Relaxed surfaces of GaAs (Pa-3)

Miller indices refer to the conventional cell with roughly a = 7.0 Å. A slab's termination, or an adsorbate's site, needn't be the most stable one. Unless it was free, the lattice is the bulk crystal's, which may come from another functional.

A (221) slab (40 As and 40 Ga atoms), relaxed in r2SCAN+rVV10:
80
Lattice="9.8012 0 0 4.9006 14.7018 0 0 0 25.1552" pbc="T T F"
As 12.135 14.491 6.716
As 9.856 7.445 6.98
As 6.083 1.932 7.134
As 8.769 11.361 7.509
Ga 10.466 9.701 7.626
Ga 10.387 13.183 7.817
Ga 2.869 1.496 7.975
Ga 7.851 3.27 8.113
As 6.012 13.179 8.089
Ga 7.784 7.486 8.209
As 9.952 2.132 8.304
Ga 13.847 14.574 8.52
As 3.62 7.288 8.556
Ga 11.247 6.335 8.66
As 12.295 10.889 8.844
Ga 4.991 11.112 8.811
As 7.197 5.406 9.225
As 6.379 9.11 9.431
Ga 5.724 1.819 9.59
Ga 4.736 5.464 9.786
As 3.757 3.198 9.883
Ga 8.347 10.503 9.856
As 9.752 14.22 9.888
Ga 7.262 13.872 10.13
Ga 12.333 8.819 10.254
Ga 9.827 2.671 10.657
As 10.822 4.999 10.657
Ga 11.374 12.48 10.693
As 9.816 8.626 10.752
As 13.362 13.815 10.979
Ga 8.822 6.271 11.09
As 7.375 2.699 11.272
As 7.354 11.988 11.631
As 1.449 0.902 11.706
Ga 5.804 8.347 11.792
As 4.888 6.051 12.1
Ga 4.884 11.98 12.055
Ga 3.392 2.283 12.154
As 3.837 9.703 12.206
Ga 7.372 0.669 12.597
Ga 2.43 5.865 12.558
As 10.865 11.533 12.949
Ga 6.409 4.251 13.001
As 4.913 0.483 13.055
Ga 9.818 9.256 13.1
As 8.352 5.632 13.45
Ga 8.897 12.889 13.363
As 7.348 9.248 13.524
As 2.426 3.835 13.883
Ga 0.979 0.263 14.065
As 11.141 7.421 14.176
As 4.886 12.61 14.403
As 8.781 1.535 14.498
Ga 9.775 3.864 14.498
Ga 3.328 8.756 14.462
Ga 12.17 12.417 14.901
Ga 7.44 7.364 15.025
As 6.044 3.336 15.272
As 4.95 7.016 15.267
Ga 6.355 10.733 15.299
Ga 5.066 1.07 15.369
Ga 4.077 4.715 15.565
As 8.323 12.126 15.724
As 2.604 1.128 15.931
Ga 9.711 10.124 16.345
As 12.208 10.347 16.312
Ga 8.355 0.199 16.495
Ga 10.656 6.662 16.635
As 11.081 13.948 16.599
As 9.651 4.402 16.851
Ga 6.918 13.75 16.947
Ga 1.95 3.264 17.042
As 8.69 8.057 17.067
Ga 6.932 5.038 17.18
Ga 4.315 8.053 17.339
Ga 4.236 11.535 17.529
As 5.932 9.875 17.647
As 3.718 4.602 18.021
As 4.846 13.791 18.175
As 2.567 6.745 18.439

A (301) slab (40 As and 40 Ga atoms), relaxed in r2SCAN+rVV10:
80
Lattice="6.9305 0 0 0 21.9162 0 0 0 24.5921" pbc="T T F"
As 4.582 2.627 6.837
As 5.85 15.217 7.223
As 2.891 20.377 7.315
As 1.098 11.329 7.361
Ga 0.744 13.701 7.645
As 5.905 6.016 7.769
Ga 4.274 0.453 7.917
Ga 5.623 11.161 7.876
Ga 2.738 3.605 8.022
Ga 4.607 13.372 8.248
As 0.956 2.097 8.285
As 4.381 18.7 8.456
Ga 5.981 3.634 8.615
As 2.552 14.606 8.9
Ga 2.689 17.024 8.871
Ga 0.722 7.031 9.015
As 4.362 9.413 9.067
Ga 1.24 20.443 9.229
Ga 5.94 16.528 9.296
As 2.569 5.608 9.496
Ga 2.263 10.675 9.497
Ga 4.646 6.938 9.618
As 6.005 21.682 9.588
As 0.848 18.036 9.984
As 6.019 12.697 10.33
Ga 2.332 1.772 10.353
As 0.952 8.929 10.571
Ga 4.558 19.979 10.573
As 4.468 3.111 10.658
Ga 5.762 10.244 10.921
Ga 1.146 13.939 10.913
As 2.489 21.294 11.121
As 4.421 16.002 11.299
Ga 5.845 1.334 11.529
Ga 1.126 5.03 11.517
As 2.521 12.124 11.635
As 5.95 6.422 11.753
Ga 4.53 13.552 12.011
Ga 2.308 17.31 11.97
As 0.964 2.644 12.122
As 5.966 19.272 12.47
Ga 4.623 4.606 12.623
Ga 2.4 8.364 12.581
As 0.98 15.494 12.839
As 4.409 9.792 12.957
Ga 5.804 16.887 13.075
Ga 1.086 20.582 13.064
As 2.509 5.915 13.293
As 4.442 0.622 13.471
Ga 5.785 7.977 13.68
Ga 1.168 11.672 13.671
As 2.462 18.805 13.934
Ga 2.372 1.937 14.019
As 5.978 12.987 14.021
Ga 4.598 20.144 14.239
As 0.912 9.219 14.262
As 6.083 3.881 14.608
As 0.926 0.234 15.004
Ga 2.285 14.978 14.974
Ga 4.667 11.241 15.095
As 4.361 16.308 15.097
Ga 0.99 5.388 15.296
Ga 5.69 1.473 15.363
As 2.568 12.503 15.525
Ga 6.208 14.885 15.577
Ga 4.242 4.892 15.721
As 4.379 7.31 15.692
Ga 0.949 18.282 15.977
As 2.549 3.216 16.136
Ga 2.323 8.545 16.344
As 5.974 19.82 16.307
Ga 4.193 18.312 16.57
Ga 1.308 10.756 16.716
Ga 2.657 21.463 16.675
As 1.025 15.9 16.823
Ga 6.187 8.215 16.947
As 5.832 10.587 17.231
As 4.04 1.539 17.277
As 1.08 6.699 17.369
As 2.349 19.289 17.756

A (211) slab (32 As and 32 Ga atoms), relaxed in r2SCAN+rVV10 with the first 26 atoms held:
64
Lattice="9.8012 0 0 0 12.004 0 0 0 25.06" pbc="T T F"
Ga 7.351 2.12 10.408
Ga 7.351 5.883 10.408
As 7.351 8.293 10.408
As 7.351 11.713 10.408
As 4.901 5.432 10.605
Ga 4.901 11.377 10.767
Ga 3.365 7.376 10.936
As 3.504 1.431 11.017
As 1.054 10.573 11.214
Ga 0.914 4.628 11.295
As 8.747 5.432 12.431
Ga 8.887 11.377 12.351
As 6.297 2.571 12.629
Ga 6.437 8.63 12.709
Ga 4.901 4.628 12.878
As 4.901 10.573 13.04
Ga 2.45 1.881 13.237
As 2.45 4.292 13.237
As 2.45 7.712 13.237
Ga 2.45 10.123 13.237
As 0 1.431 13.435
Ga 0 7.376 13.596
Ga 8.265 3.374 13.765
As 8.405 9.433 13.846
As 5.955 6.572 14.043
Ga 5.815 0.627 14.124
As 6.227 10.665 6.796
As 4.977 6.795 6.912
As 2.41 0.445 7.442
As 2.51 3.699 7.396
Ga 6.322 4.902 7.628
As 0.014 9.222 7.609
Ga 4.825 0.387 7.775
Ga 2.974 5.973 7.943
As 8.484 5.747 8.104
Ga 2.123 10.219 8.162
Ga 8.122 10.842 8.214
Ga 0.275 3.952 8.301
Ga 5.823 8.675 8.323
As 5.995 2.566 8.352
Ga 3.944 3.36 9.45
As 3.906 9.399 9.635
Ga 1.581 0.646 9.82
As 1.409 6.571 9.793
Ga 9.783 8.627 9.962
As 9.775 2.529 10.189
Ga 3.946 7.259 15.249
As 3.813 1.387 15.298
As 1.308 10.479 15.546
Ga 0.029 0.539 15.635
Ga 1.577 4.301 15.684
As 0.132 6.277 15.738
Ga 4.729 3.616 16.018
As 7.124 4.017 15.995
As 7.392 0.243 16.095
Ga 7.526 6.472 16.117
Ga 7.106 9.791 16.085
Ga 3.544 11.072 16.129
Ga 0.242 8.513 16.649
As 4.8 9.176 16.664
As 3.41 5.385 16.867
Ga 8.325 2.323 17.138
As 0.921 2.301 17.158
As 7.941 8.329 17.82
